Relaxed surfaces of As2SSe2 (C2/m)

Miller indices refer to the conventional cell with roughly a = 13.9 Å, b = 3.7 Å, c = 9.4 Å, beta = 95.5°. A slab's termination, or an adsorbate's site, needn't be the most stable one. Unless it was free, the lattice is the bulk crystal's, which may come from another functional.

A (100) slab (8 As, 4 S and 8 Se atoms), relaxed in r2SCAN+D4:
20
Lattice="3.6914 0 0 0 9.273 0 0 0 26.6552" pbc="T T F"
Se 0 6.02 6.971
As 1.846 4.775 8.15
Se 1.846 9.18 8.244
As 0 7.661 9.218
S 0 2.815 9.7
S 1.846 5.899 10.085
As 1.846 1.078 10.574
Se 0 8.821 11.541
As 0 3.966 11.62
Se 1.846 2.71 12.81
Se 1.846 6.563 13.845
As 0 5.307 15.035
Se 0 0.452 15.114
As 1.846 8.195 16.082
S 1.846 3.374 16.57
S 0 6.458 16.955
As 0 1.612 17.437
Se 1.846 0.093 18.411
As 1.846 4.498 18.506
Se 0 3.253 19.685

A (401) slab (16 As, 8 S and 16 Se atoms), relaxed in r2SCAN+D4:
40
Lattice="3.6914 0 0 -1.8457 20.2884 0 0 0 26.8519" pbc="T T F"
Se 0 3.469 6.94
Se 1.846 6.928 7.089
S 0 10.146 7.514
As 1.846 2.727 8.47
As 0 5.808 8.539
As 1.846 8.772 8.83
As 0 11.776 8.995
S 1.846 4.452 9.915
Se 1.846 15.085 10.129
Se 0 18.473 10.246
Se 0 7.648 10.303
Se 1.846 11.056 10.529
S 0 1.422 10.62
As 0 14.303 11.666
As 1.846 17.382 11.681
As 1.846 0.085 12.027
As 0 3.152 12.043
S 0 16.021 13.101
Se 1.846 6.347 13.267
Se 0 9.735 13.39
Se 1.846 19.277 13.462
Se 1.846 2.376 13.585
S 1.846 12.991 13.751
As 0 5.572 14.809
As 1.846 8.638 14.825
As 0 11.63 15.171
As 1.846 14.709 15.186
S 0 7.302 16.231
Se 0 17.956 16.323
Se 0 1.075 16.549
Se 1.846 10.539 16.606
Se 0 13.927 16.723
S 1.846 4.272 16.937
As 1.846 17.236 17.857
As 0 20.24 18.022
As 0 2.916 18.313
As 1.846 5.997 18.381
S 1.846 18.866 19.338
Se 1.846 1.796 19.763
Se 0 5.254 19.912

A (201) slab (12 As, 6 S and 12 Se atoms), relaxed in r2SCAN+D4:
30
Lattice="3.6914 0 0 -1.8457 11.9846 0 0 0 28.3885" pbc="T T F"
S 0.003 0.251 6.969
Se 0 8.996 7.42
As 0.001 2.203 7.981
Se 1.848 5.665 8.181
As 0 11.256 8.605
As 1.847 8.317 9.112
Se 1.846 1.892 9.651
As 0.002 5.33 9.859
Se 1.849 10.577 10.32
S 0.001 7.364 10.806
S 1.846 4.623 12.258
Se -0.001 1.397 12.75
As 1.846 6.659 13.202
Se 0.001 10.068 13.502
As -0.001 3.683 13.959
As 1.847 0.709 14.429
Se -0.001 6.308 14.886
As 1.846 9.717 15.187
Se 1.847 2.994 15.639
S 1.845 11.753 16.13
S -0.001 9.012 17.582
Se 1.842 5.8 18.069
As -0.002 11.047 18.53
Se 0 2.499 18.737
As 1.844 8.06 19.277
As 0 5.121 19.784
Se 1.844 10.711 20.208
As 1.845 2.189 20.407
Se 0 7.381 20.968
S 1.842 4.141 21.419

A (40-1) slab (16 As, 8 S and 16 Se atoms), relaxed in r2SCAN+D4:
40
Lattice="3.6914 0 0 1.8457 19.2753 0 0 0 31.4321" pbc="T T F"
Se 3.692 7.967 6.917
As 1.846 6.429 7.614
Se 1.846 10.403 9.298
As 3.692 8.604 9.696
S 1.846 6.684 9.793
Se 3.691 16.573 10.263
As 1.845 14.997 10.923
S 3.691 12.574 11.676
As 1.847 10.666 11.849
Se 3.691 8.869 12.22
Se 1.846 19.071 12.613
As 3.69 17.292 12.976
S 1.846 15.341 13.137
Se 1.847 5.955 13.554
As 3.692 12.961 13.892
As 3.692 4.375 14.217
Se 1.846 11.379 14.563
S 1.844 1.967 15.001
As 3.692 0.046 15.183
Se 3.689 17.532 15.535
Se 3.694 8.455 15.897
As 1.845 6.665 16.249
S 3.693 4.745 16.431
Se 1.846 14.608 16.87
As 1.845 2.337 17.215
As 3.69 13.026 17.54
Se 3.69 0.757 17.878
S 1.845 10.646 18.295
As 3.693 8.695 18.457
Se 1.845 6.916 18.819
Se 3.692 17.117 19.212
As 1.845 15.32 19.583
S 3.692 13.413 19.756
As 1.846 10.989 20.51
Se 3.692 9.414 21.169
S 3.691 0.027 21.639
As 3.691 17.383 21.736
Se 1.845 15.584 22.134
As 3.691 0.283 23.818
Se 3.691 18.019 24.515

A (101) slab (12 As, 6 S and 12 Se atoms), relaxed in r2SCAN+D4:
30
Lattice="3.6914 0 0 0 17.2197 0 0 0 26.4623" pbc="T T F"
S 0 16.006 6.893
As 0 0.961 7.25
Se 1.846 13.074 8.336
As 1.846 15.583 8.744
Se 1.846 1.197 8.922
Se 0 10.136 10.119
As 0 12.967 10.164
Se 0 15.474 10.588
S 1.846 4.651 10.672
As 1.846 6.823 11.059
As 1.846 10.369 11.81
Se 0 1.72 12.098
S 1.846 12.592 12.064
As 0 4.205 12.513
Se 0 7.046 12.735
Se 1.846 15.996 13.727
As 1.846 1.617 13.949
Se 1.846 4.102 14.364
S 0 10.45 14.398
As 0 12.672 14.652
As 0 16.218 15.403
S 0 1.171 15.79
Se 1.846 7.568 15.874
As 1.846 10.075 16.299
Se 1.846 12.906 16.344
Se 0 4.625 17.541
As 0 7.459 17.718
Se 0 9.968 18.126
As 1.846 4.861 19.212
S 1.846 7.035 19.569

A (20-1) slab (12 As, 6 S and 12 Se atoms), relaxed in r2SCAN+D4:
30
Lattice="3.6914 0 0 1.8457 11.1171 0 0 0 33.6584" pbc="T T F"
Se 3.691 8.698 6.922
As 1.846 7.028 7.158
S 1.846 6.653 9.322
As 3.691 8.517 9.78
Se 1.846 10.358 9.935
Se 3.691 8.022 12.263
As 1.846 9.853 12.442
Se 1.846 4.853 12.686
S 1.846 0.601 12.848
As 3.691 3.149 12.833
S 3.691 2.814 15.05
As 1.846 0.305 15.078
Se 1.846 9.715 15.247
As 1.846 4.721 15.469
Se 3.691 6.526 15.65
Se 1.846 4.209 18.008
As 3.691 6.014 18.19
Se 3.691 1.02 18.411
S 1.846 7.921 18.609
As 3.691 10.43 18.58
As 1.846 7.586 20.826
S 3.691 10.134 20.811
Se 3.691 5.882 20.973
As 3.691 0.883 21.216
Se 1.846 2.713 21.396
Se 3.691 0.378 23.723
As 1.846 2.218 23.878
S 3.691 4.082 24.337
As 3.691 3.707 26.501
Se 1.846 2.037 26.736
